Relaxed structures: R-3m PdCoO2(01-15) on I41/amd MoB(001)

5 cells of PdCoO2(01-15) on 10 of MoB(001), with [5-501] along [3-10]; the film is strained by −1.1% and −2.9% in the plane and +2.4% along its normal. The learned potential PET-MAD placed the film on the substrate, for up to three pairs of terminations. DFT then relaxed up to 6 Å on each side of the interface, with the rest of the substrate held and the rest of the film rigid, and the same atoms of each slab alone.

The interface (60 B, 30 Co, 60 Mo, 60 O and 30 Pd atoms), relaxed in r2SCAN+rVV10:
240
Lattice="3.115 9.3451 0 -9.3451 3.115 0 0 0 38.4" pbc="T T F"
B -7.787 3.119 7.17
B -4.672 3.119 7.17
B -1.557 3.119 7.17
B -7.787 6.234 7.17
B -4.672 6.234 7.17
B -1.557 6.234 7.17
B 1.558 6.234 7.17
B -4.672 9.349 7.17
B -1.557 9.349 7.17
B 1.558 9.349 7.17
Mo -3.115 1.559 7.499
Mo 0 1.559 7.499
Mo -6.231 4.674 7.499
Mo -3.116 4.674 7.499
Mo 0 4.674 7.499
Mo -6.231 7.789 7.499
Mo -3.116 7.789 7.499
Mo 0 7.789 7.499
Mo -6.231 10.904 7.499
Mo -3.116 10.904 7.499
Mo -7.788 3.115 9.4
Mo -4.673 3.115 9.4
Mo -1.558 3.115 9.4
Mo -7.788 6.23 9.4
Mo -4.673 6.23 9.4
Mo -1.558 6.23 9.4
Mo 1.557 6.23 9.4
Mo -4.673 9.345 9.4
Mo -1.558 9.345 9.4
Mo 1.557 9.345 9.4
B -3.117 1.557 10.032
B -0.002 1.557 10.032
B -6.232 4.672 10.032
B -3.117 4.672 10.032
B -0.002 4.672 10.032
B -6.232 7.787 10.032
B -3.117 7.787 10.032
B -0.002 7.787 10.032
B -6.232 10.902 10.032
B -3.117 10.902 10.032
B -4.674 1.558 11.104
B -1.559 1.558 11.104
B -7.789 4.673 11.104
B -4.674 4.673 11.104
B -1.559 4.673 11.104
B 1.556 4.673 11.104
B -4.674 7.788 11.104
B -1.559 7.788 11.104
B 1.556 7.788 11.104
B -4.674 10.903 11.104
Mo -0.001 0.002 11.803
Mo -6.231 3.117 11.803
Mo -3.116 3.117 11.803
Mo -0.001 3.117 11.803
Mo -6.231 6.232 11.803
Mo -3.116 6.232 11.803
Mo -0.001 6.232 11.803
Mo -6.231 9.347 11.803
Mo -3.116 9.347 11.803
Mo -0.001 9.347 11.803
Mo -4.68 1.56 13.595
Mo -1.565 1.565 13.573
Mo -7.788 4.664 13.566
Mo -4.665 4.672 13.601
Mo -1.576 4.685 13.591
Mo 1.555 4.686 13.556
Mo -4.656 7.789 13.584
Mo -1.562 7.785 13.596
Mo 1.557 7.792 13.574
Mo -4.669 10.901 13.587
B -0.004 0.002 14.281
B -6.225 3.114 14.307
B -3.132 3.115 14.31
B -0.015 3.112 14.259
B -6.2 6.234 14.259
B -3.118 6.232 14.328
B 0.004 6.233 14.294
B -3.126 9.342 14.319
B -6.228 9.351 14.287
B -0.003 9.352 14.289
B -0.003 1.576 15.328
B -6.22 4.665 15.325
B -0.008 4.667 15.289
B -6.223 7.786 15.284
B 0.024 7.779 15.324
B -6.231 10.908 15.332
B -3.139 10.889 15.341
B -3.123 1.555 15.36
B -3.13 4.687 15.378
B -3.12 7.808 15.37
Mo -7.759 6.244 15.912
Mo -7.803 3.128 16.002
Mo -1.58 3.098 16.002
Mo 1.583 6.201 16.017
Mo -4.719 9.321 16.044
Mo 1.554 9.348 15.989
Mo -1.552 9.35 16.036
Mo -4.682 3.112 16.075
Mo -1.554 6.247 16.055
Mo -4.67 6.252 16.064
Mo -0.019 4.606 17.689
Mo 0.08 7.79 17.745
Mo 0.001 1.581 17.846
Mo -6.176 4.784 17.765
Mo -3.193 10.915 17.761
Mo -3.106 4.691 17.92
Mo -3.185 7.774 17.856
Mo -3.075 1.567 18.004
B -7.747 6.299 18.034
Mo -6.302 10.937 18.109
B 1.556 9.389 18.222
B -1.552 3.13 18.295
B -7.777 3.185 18.27
B 1.524 6.215 18.342
B -1.563 9.277 18.304
B -4.659 9.411 18.335
B -1.569 6.208 18.435
Mo -6.195 7.867 18.373
B -4.736 3.132 18.519
B -4.647 5.988 19.098
Pd -6.467 3.377 19.898
Pd 0.223 5.555 19.918
Pd -7.818 5.977 19.941
Pd -1.207 7.881 19.864
Pd -1.961 10.464 19.951
O 2.292 7.795 20.37
O -5.95 8.373 20.434
O -2.236 0.986 20.547
O -4.704 5.905 20.512
Co -0.485 0.238 20.69
O -3.432 3.445 20.692
Co -4.214 7.723 20.706
Co -5.401 10.192 20.692
Co -1.741 2.744 20.778
Co -2.968 5.193 20.784
O -0.015 2.027 20.995
O -1.231 4.554 21.032
O -3.674 9.508 20.984
O -4.97 12.004 21.005
O -2.55 6.991 21.081
Pd 0.838 7.197 21.801
Pd -7.317 7.76 21.821
Pd -6.097 5.22 21.867
Pd -0.421 9.608 21.885
Pd -4.779 2.794 21.973
O -5.404 10.226 22.642
O -0.426 0.271 22.654
O -1.651 2.784 22.696
O -4.17 7.755 22.685
O -2.899 5.27 22.759
Co 0.068 2.077 22.859
Co -8.043 2.685 22.853
Co -1.162 4.59 22.879
Co -2.431 7.064 22.902
Co -3.665 9.547 22.851
O 0.586 3.898 23.026
O -7.535 4.494 23.035
O -0.648 6.417 23.025
O -1.912 8.877 23.043
O -3.177 11.359 23.044
Pd -3.046 2.074 23.916
Pd -5.564 7.065 23.899
Pd 1.319 8.928 23.911
Pd -6.795 9.544 23.878
Pd -4.301 4.587 23.954
O 0.15 2.128 24.761
O -7.955 2.742 24.763
O -1.082 4.626 24.774
O -2.326 7.116 24.788
O -3.588 9.596 24.762
Co 0.646 3.929 24.924
Co -7.465 4.544 24.927
Co -0.592 6.427 24.926
Co -1.848 8.915 24.928
Co -3.107 11.397 24.926
O -5.735 3.856 25.102
O 1.141 5.732 25.091
O -6.971 6.347 25.095
O -0.106 8.228 25.101
O -1.363 10.717 25.096
Pd -1.261 1.419 25.961
Pd -2.507 3.911 25.961
Pd -3.753 6.403 25.961
Pd -4.999 8.895 25.961
Pd -6.245 11.387 25.961
O -6.143 2.094 26.817
O 0.71 3.962 26.817
O -7.39 4.586 26.817
O -0.536 6.455 26.817
O -1.782 8.947 26.817
Co -5.654 3.895 26.993
Co 1.199 5.765 26.993
Co -6.9 6.388 26.993
Co -0.047 8.257 26.993
Co -1.293 10.749 26.993
O -3.925 3.202 27.149
O -5.171 5.694 27.149
O 1.682 7.563 27.149
O -6.417 8.186 27.149
O 0.436 10.055 27.149
Pd -0.707 3.253 28.001
Pd -8.806 3.876 28.001
Pd -1.953 5.745 28.001
Pd -3.199 8.237 28.001
Pd -4.445 10.729 28.001
O -5.589 3.929 28.888
O 1.264 5.798 28.888
O -6.835 6.421 28.888
O 0.018 8.29 28.888
O -1.228 10.783 28.888
Co -3.855 3.239 29.064
Co -5.101 5.731 29.064
Co 1.752 7.6 29.064
Co -6.347 8.223 29.064
Co 0.506 10.092 29.064
O -2.13 2.543 29.187
O -3.376 5.036 29.187
O -4.622 7.528 29.187
O 2.231 9.397 29.187
O -5.868 10.02 29.187
Pd -7.056 3.195 30.026
Pd -0.202 5.064 30.026
Pd -8.302 5.687 30.026
Pd -1.448 7.556 30.026
Pd -2.695 10.048 30.026
O -3.721 3.307 30.932
O -4.967 5.799 30.932
O 1.886 7.668 30.932
O -6.213 8.291 30.932
O 0.64 10.16 30.932
Co -1.983 2.619 31.011
Co -3.229 5.112 31.011
Co -4.475 7.604 31.011
Co 2.378 9.473 31.011
Co -5.721 10.096 31.011
O -0.312 1.896 31.256
O -1.558 4.388 31.256
O -2.804 6.88 31.256
O -4.05 9.372 31.256
O -5.296 11.864 31.256

The strained slab of R-3m PdCoO2(01-15) alone (30 Co, 60 O and 30 Pd atoms), relaxed in r2SCAN+rVV10:
120
Lattice="3.115 9.3451 0 -9.3451 3.115 0 0 0 25.6" pbc="T T F"
Pd -6.529 3.457 7.161
Pd 0.324 5.324 7.161
Pd -7.773 5.949 7.164
Pd -0.92 7.814 7.158
Pd -2.169 10.312 7.158
O -2.198 0.949 7.838
O -3.445 3.441 7.837
O -4.691 5.933 7.838
O 2.162 7.802 7.837
O -5.936 8.426 7.838
Co -0.525 0.228 8.057
Co -1.771 2.721 8.057
Co -3.017 5.212 8.057
Co -4.263 7.704 8.057
Co -5.51 10.197 8.057
O -0.006 2.045 8.155
O -1.251 4.537 8.155
O -2.498 7.029 8.154
O -3.745 9.522 8.154
O -4.989 12.014 8.155
Pd -4.793 2.768 9.099
Pd -6.038 5.26 9.1
Pd 0.816 7.127 9.099
Pd -7.284 7.751 9.099
Pd -0.431 9.62 9.1
O -0.376 0.303 9.91
O -1.622 2.795 9.91
O -2.868 5.287 9.909
O -4.114 7.779 9.909
O -5.36 10.27 9.909
Co 0.109 2.103 10.063
Co -7.991 2.725 10.063
Co -1.138 4.594 10.063
Co -2.384 7.086 10.063
Co -3.63 9.579 10.063
O 0.599 3.906 10.24
O -7.5 4.528 10.24
O -0.647 6.397 10.24
O -1.893 8.889 10.24
O -3.139 11.382 10.24
Pd -3.035 2.088 11.11
Pd -4.281 4.58 11.11
Pd -5.527 7.072 11.11
Pd 1.326 8.94 11.11
Pd -6.773 9.563 11.11
O 0.176 2.136 11.961
O -7.923 2.759 11.961
O -1.07 4.628 11.961
O -2.316 7.12 11.961
O -3.562 9.612 11.961
Co -6.19 2.068 12.125
Co 0.663 3.937 12.125
Co -7.436 4.56 12.125
Co -0.583 6.429 12.125
Co -1.83 8.921 12.126
O -5.701 3.87 12.293
O 1.152 5.739 12.293
O -6.947 6.362 12.293
O -0.094 8.231 12.293
O -1.34 10.723 12.293
Pd -1.242 1.426 13.159
Pd -2.488 3.918 13.159
Pd -3.734 6.41 13.159
Pd -4.98 8.902 13.159
Pd -6.226 11.394 13.159
O -6.125 2.101 14.015
O 0.728 3.97 14.015
O -7.371 4.593 14.015
O -0.518 6.462 14.015
O -1.764 8.954 14.015
Co -5.635 3.903 14.19
Co 1.218 5.772 14.19
Co -6.881 6.395 14.19
Co -0.028 8.264 14.19
Co -1.274 10.756 14.19
O -3.906 3.209 14.347
O -5.152 5.701 14.347
O 1.701 7.57 14.347
O -6.398 8.193 14.347
O 0.455 10.062 14.347
Pd -0.688 3.261 15.198
Pd -8.787 3.884 15.198
Pd -1.934 5.753 15.198
Pd -3.18 8.245 15.198
Pd -4.426 10.737 15.198
O -4.324 1.445 16.085
O -5.57 3.937 16.085
O 1.283 5.806 16.085
O -6.816 6.429 16.085
O 0.037 8.298 16.085
Co -3.836 3.247 16.261
Co -5.082 5.739 16.261
Co 1.771 7.608 16.261
Co -6.328 8.231 16.261
Co 0.525 10.1 16.261
O -2.111 2.551 16.384
O -3.357 5.043 16.384
O -4.603 7.535 16.384
O 2.25 9.404 16.384
O -5.849 10.027 16.384
Pd -7.037 3.203 17.223
Pd -0.184 5.072 17.223
Pd -8.283 5.695 17.223
Pd -1.43 7.564 17.223
Pd -2.676 10.056 17.223
O -2.456 0.823 18.129
O -3.702 3.315 18.129
O -4.948 5.807 18.129
O 1.905 7.676 18.129
O -6.194 8.299 18.129
Co -1.964 2.627 18.208
Co -3.21 5.119 18.208
Co -4.456 7.611 18.208
Co 2.397 9.48 18.208
Co -5.702 10.103 18.208
O -0.293 1.903 18.453
O -1.539 4.395 18.453
O -2.785 6.887 18.453
O -4.031 9.379 18.453
O -5.277 11.871 18.453

The interface (60 B, 30 Co, 60 Mo, 60 O and 30 Pd atoms), relaxed in r2SCAN+rVV10:
240
Lattice="3.115 9.3451 0 -9.3451 3.115 0 0 0 38.4" pbc="T T F"
B -7.787 3.119 7.182
B -4.672 3.119 7.182
B -1.557 3.119 7.182
B -7.787 6.234 7.182
B -4.672 6.234 7.182
B -1.557 6.234 7.182
B 1.558 6.234 7.182
B -4.672 9.349 7.182
B -1.557 9.349 7.182
B 1.558 9.349 7.182
Mo -3.115 1.559 7.512
Mo 0 1.559 7.512
Mo -6.231 4.674 7.512
Mo -3.116 4.674 7.512
Mo 0 4.674 7.512
Mo -6.231 7.789 7.512
Mo -3.116 7.789 7.512
Mo 0 7.789 7.512
Mo -6.231 10.904 7.512
Mo -3.116 10.904 7.512
Mo -7.788 3.115 9.412
Mo -4.673 3.115 9.412
Mo -1.558 3.115 9.412
Mo -7.788 6.23 9.412
Mo -4.673 6.23 9.412
Mo -1.558 6.23 9.412
Mo 1.557 6.23 9.412
Mo -4.673 9.345 9.412
Mo -1.558 9.345 9.412
Mo 1.557 9.345 9.412
B -3.117 1.557 10.044
B -0.002 1.557 10.044
B -6.232 4.672 10.044
B -3.117 4.672 10.044
B -0.002 4.672 10.044
B -6.232 7.787 10.044
B -3.117 7.787 10.044
B -0.002 7.787 10.044
B -6.232 10.902 10.044
B -3.117 10.902 10.044
B -4.674 1.558 11.116
B -1.559 1.558 11.116
B -7.789 4.673 11.116
B -4.674 4.673 11.116
B -1.559 4.673 11.116
B 1.556 4.673 11.116
B -4.674 7.788 11.116
B -1.559 7.788 11.116
B 1.556 7.788 11.116
B -4.674 10.903 11.116
Mo -0.001 0.002 11.815
Mo -6.231 3.117 11.815
Mo -3.116 3.117 11.815
Mo -0.001 3.117 11.815
Mo -6.231 6.232 11.815
Mo -3.116 6.232 11.815
Mo -0.001 6.232 11.815
Mo -6.231 9.347 11.815
Mo -3.116 9.347 11.815
Mo -0.001 9.347 11.815
Mo -4.692 1.574 13.612
Mo -1.557 1.562 13.569
Mo -7.771 4.661 13.606
Mo -4.676 4.672 13.625
Mo -1.569 4.671 13.579
Mo -7.783 7.779 13.577
Mo -4.671 7.788 13.607
Mo -1.577 7.797 13.582
Mo 1.562 7.794 13.564
Mo -4.66 10.909 13.62
B -9.325 3.125 14.293
B -3.131 3.112 14.305
B 0.008 3.118 14.28
B -6.218 6.228 14.322
B -3.136 6.238 14.311
B -0.014 6.235 14.261
B -6.205 9.344 14.29
B -0.02 9.345 14.28
B -3.124 9.352 14.337
B -6.227 3.117 14.368
B -3.134 1.55 15.324
B 0.013 1.567 15.329
B -3.113 4.681 15.333
B -0.015 4.668 15.332
B -6.233 7.79 15.343
B 0 7.805 15.326
B -6.227 10.905 15.308
B -6.219 4.683 15.391
B -3.12 7.785 15.363
B -3.12 10.902 15.402
Mo 1.557 6.221 15.93
Mo -1.558 3.082 15.973
Mo -7.779 6.237 16.011
Mo -1.566 6.26 15.979
Mo -1.573 9.331 16.033
Mo 1.558 9.381 15.953
Mo -7.777 3.14 16.105
Mo -4.667 3.11 16.105
Mo -4.674 6.264 16.096
Mo -4.679 9.321 16.09
Mo -3.088 4.714 17.732
Mo -6.209 10.88 17.694
Mo -0.008 4.703 17.846
Mo -3.089 1.461 17.899
Mo -6.385 4.607 17.907
Mo 0.06 7.759 17.921
Mo -6.341 7.852 17.915
Mo -3.047 10.947 17.932
Mo -0.027 1.654 17.969
Mo -3.021 7.733 18.033
B 1.541 6.245 18.075
B 1.639 9.322 18.078
B -1.601 3.169 18.152
B -1.507 6.225 18.203
B -7.815 6.266 18.275
B -1.557 9.311 18.31
B -4.677 3.139 18.614
B -4.799 6.064 18.553
B -4.558 9.55 18.73
B -7.892 3.08 18.887
O -2.839 1.114 19.943
O -4.089 3.498 19.886
O -5.205 5.937 19.932
O 1.363 7.83 19.969
O -6.55 8.328 19.97
Co -2.251 2.859 20.069
Co -3.456 5.331 20.105
Co -4.805 7.752 20.102
Co 1.947 9.633 20.056
Co -6.221 10.178 20.074
O -5.53 12.048 20.088
O -0.548 2.041 20.173
O -3.034 7.173 20.203
O -4.409 9.602 20.15
O -1.733 4.642 20.349
Pd -5.512 2.765 21.138
Pd -6.734 5.215 21.086
Pd -1.144 9.676 21.113
Pd 1.363 4.574 21.166
Pd 0.091 7.131 21.241
O -2.262 2.804 21.996
O -4.766 7.801 22.009
O 2.084 9.65 21.978
O -6.038 10.289 22.033
Co -0.531 2.1 22.137
O -3.505 5.319 22.05
Co -5.53 12.077 22.14
Co -1.786 4.606 22.19
Co -3.024 7.126 22.171
Co -4.302 9.603 22.178
O -0.061 3.902 22.34
O -8.145 4.528 22.299
O -2.551 8.931 22.315
O -3.806 11.393 22.323
O -1.319 6.404 22.376
Pd -3.688 2.106 23.193
Pd -4.932 4.599 23.214
Pd 1.911 6.463 23.229
Pd -6.185 7.076 23.2
Pd 0.664 8.963 23.192
O -0.487 2.137 24.032
O -4.224 9.627 24.038
O -5.478 12.116 24.027
O -1.727 4.636 24.086
O -2.982 7.143 24.051
Co 0.001 3.94 24.223
Co -8.094 4.569 24.207
Co -1.251 6.44 24.234
Co -2.486 8.944 24.213
Co -3.738 11.431 24.214
O -6.365 3.881 24.384
O 0.482 5.743 24.393
O -7.608 6.366 24.383
O -0.757 8.25 24.383
O -2.002 10.744 24.383
Pd -1.905 1.439 25.245
Pd -3.151 3.931 25.245
Pd -4.397 6.423 25.245
Pd 2.456 8.292 25.245
Pd -5.643 8.915 25.245
O 0.064 3.983 26.107
O -8.035 4.606 26.107
O -1.182 6.475 26.107
O -2.428 8.967 26.107
O -3.674 11.459 26.107
Co -6.299 3.916 26.275
Co 0.554 5.785 26.275
Co -7.545 6.408 26.275
Co -0.692 8.277 26.275
Co -1.938 10.769 26.275
O -4.564 3.225 26.45
O -5.81 5.717 26.45
O 1.043 7.586 26.45
O -7.056 8.209 26.45
O -0.203 10.078 26.45
Pd -0.11 0.778 27.288
Pd -1.356 3.27 27.288
Pd -2.602 5.762 27.288
Pd -3.848 8.254 27.288
Pd -5.094 10.746 27.288
O -6.233 3.949 28.161
O 0.62 5.818 28.161
O -7.479 6.441 28.161
O -0.626 8.31 28.161
O -1.872 10.802 28.161
Co -4.499 3.259 28.348
Co -5.745 5.751 28.348
Co 1.108 7.62 28.348
Co -6.991 8.243 28.348
Co -0.138 10.112 28.348
O -2.763 2.568 28.506
O -4.009 5.06 28.506
O -5.255 7.552 28.506
O 1.598 9.421 28.506
O -6.501 10.044 28.506
Pd 0.394 2.59 29.293
Pd -7.705 3.213 29.293
Pd -0.852 5.082 29.293
Pd -2.098 7.574 29.293
Pd -3.344 10.066 29.293
O -4.378 3.321 30.257
O -5.624 5.813 30.257
O 1.229 7.682 30.257
O -6.87 8.305 30.257
O -0.017 10.174 30.257
Co -2.611 2.647 30.361
Co -3.857 5.139 30.361
Co -5.103 7.631 30.361
Co 1.75 9.5 30.361
Co -6.349 10.123 30.361
O -0.936 1.925 30.593
O -2.182 4.418 30.593
O -3.428 6.91 30.593
O -4.674 9.402 30.593
O -5.92 11.894 30.593
Pd -5.964 2.532 31.245
Pd 0.889 4.401 31.245
Pd -7.21 5.024 31.245
Pd -0.357 6.893 31.245
Pd -1.603 9.385 31.245

The strained slab of R-3m PdCoO2(01-15) alone (30 Co, 60 O and 30 Pd atoms), relaxed in r2SCAN+rVV10:
120
Lattice="3.115 9.3451 0 -9.3451 3.115 0 0 0 25.6" pbc="T T F"
O -2.847 0.979 7.176
O -4.093 3.471 7.176
O -5.339 5.963 7.176
O 1.514 7.832 7.176
O -6.586 8.455 7.176
Co -2.417 2.752 7.396
Co -3.663 5.244 7.396
Co -4.91 7.736 7.396
Co 1.944 9.605 7.396
Co -6.156 10.228 7.396
O -0.669 2.069 7.483
O -1.915 4.561 7.483
O -3.161 7.053 7.483
O -4.407 9.545 7.483
O -5.652 12.037 7.483
Pd -5.465 2.785 8.378
Pd 1.388 4.654 8.378
Pd -6.712 5.277 8.378
Pd 0.142 7.146 8.378
Pd -1.104 9.638 8.378
O -2.294 2.813 9.225
O -3.54 5.305 9.225
O -4.786 7.797 9.225
O 2.067 9.666 9.225
O -6.032 10.289 9.225
Co -0.565 2.12 9.351
Co -1.811 4.612 9.351
Co -3.057 7.104 9.351
Co -4.303 9.596 9.351
Co -5.549 12.088 9.351
O -0.075 3.923 9.529
O -8.174 4.546 9.529
O -1.321 6.415 9.529
O -2.567 8.907 9.529
O -3.813 11.399 9.529
Pd -3.708 2.106 10.403
Pd -4.954 4.598 10.403
Pd 1.899 6.467 10.403
Pd -6.2 7.09 10.403
Pd 0.653 8.959 10.403
O -0.491 2.156 11.263
O -1.737 4.648 11.263
O -2.983 7.14 11.263
O -4.229 9.632 11.263
O -5.475 12.124 11.263
Co -0.009 3.955 11.414
Co -8.109 4.578 11.414
Co -1.256 6.447 11.414
Co -2.502 8.939 11.414
Co -3.748 11.431 11.414
O -6.37 3.889 11.586
O 0.483 5.758 11.586
O -7.616 6.381 11.586
O -0.763 8.251 11.586
O -2.009 10.742 11.586
Pd -1.905 1.449 12.45
Pd -3.151 3.941 12.45
Pd -4.397 6.433 12.45
Pd 2.456 8.302 12.45
Pd -5.643 8.925 12.45
O 0.065 3.992 13.311
O -8.035 4.615 13.311
O -1.182 6.484 13.311
O -2.428 8.976 13.311
O -3.674 11.468 13.311
Co -6.299 3.926 13.479
Co 0.554 5.795 13.479
Co -7.545 6.418 13.479
Co -0.692 8.287 13.479
Co -1.938 10.779 13.479
O -4.564 3.235 13.654
O -5.81 5.727 13.654
O 1.044 7.596 13.654
O -7.056 8.219 13.654
O -0.202 10.088 13.654
Pd -0.11 0.788 14.493
Pd -1.356 3.28 14.493
Pd -2.602 5.772 14.493
Pd -3.848 8.264 14.493
Pd -5.094 10.756 14.493
O -6.233 3.959 15.365
O 0.62 5.828 15.365
O -7.479 6.451 15.365
O -0.626 8.32 15.365
O -1.872 10.812 15.365
Co -4.499 3.268 15.552
Co -5.745 5.76 15.552
Co 1.108 7.629 15.552
Co -6.991 8.252 15.552
Co -0.138 10.121 15.552
O -2.763 2.578 15.711
O -4.009 5.07 15.711
O -5.255 7.562 15.711
O 1.598 9.431 15.711
O -6.501 10.054 15.711
Pd 0.394 2.6 16.497
Pd -7.705 3.223 16.497
Pd -0.852 5.092 16.497
Pd -2.098 7.583 16.497
Pd -3.344 10.076 16.497
O -4.378 3.331 17.461
O -5.624 5.823 17.461
O 1.23 7.692 17.461
O -6.87 8.315 17.461
O -0.016 10.184 17.461
Co -2.611 2.657 17.566
Co -3.857 5.149 17.566
Co -5.103 7.641 17.566
Co 1.75 9.51 17.566
Co -6.349 10.133 17.566
O -0.936 1.935 17.798
O -2.182 4.427 17.798
O -3.428 6.919 17.798
O -4.674 9.411 17.798
O -5.92 11.903 17.798
Pd -5.964 2.542 18.45
Pd 0.889 4.411 18.45
Pd -7.21 5.034 18.45
Pd -0.357 6.903 18.45
Pd -1.603 9.395 18.45
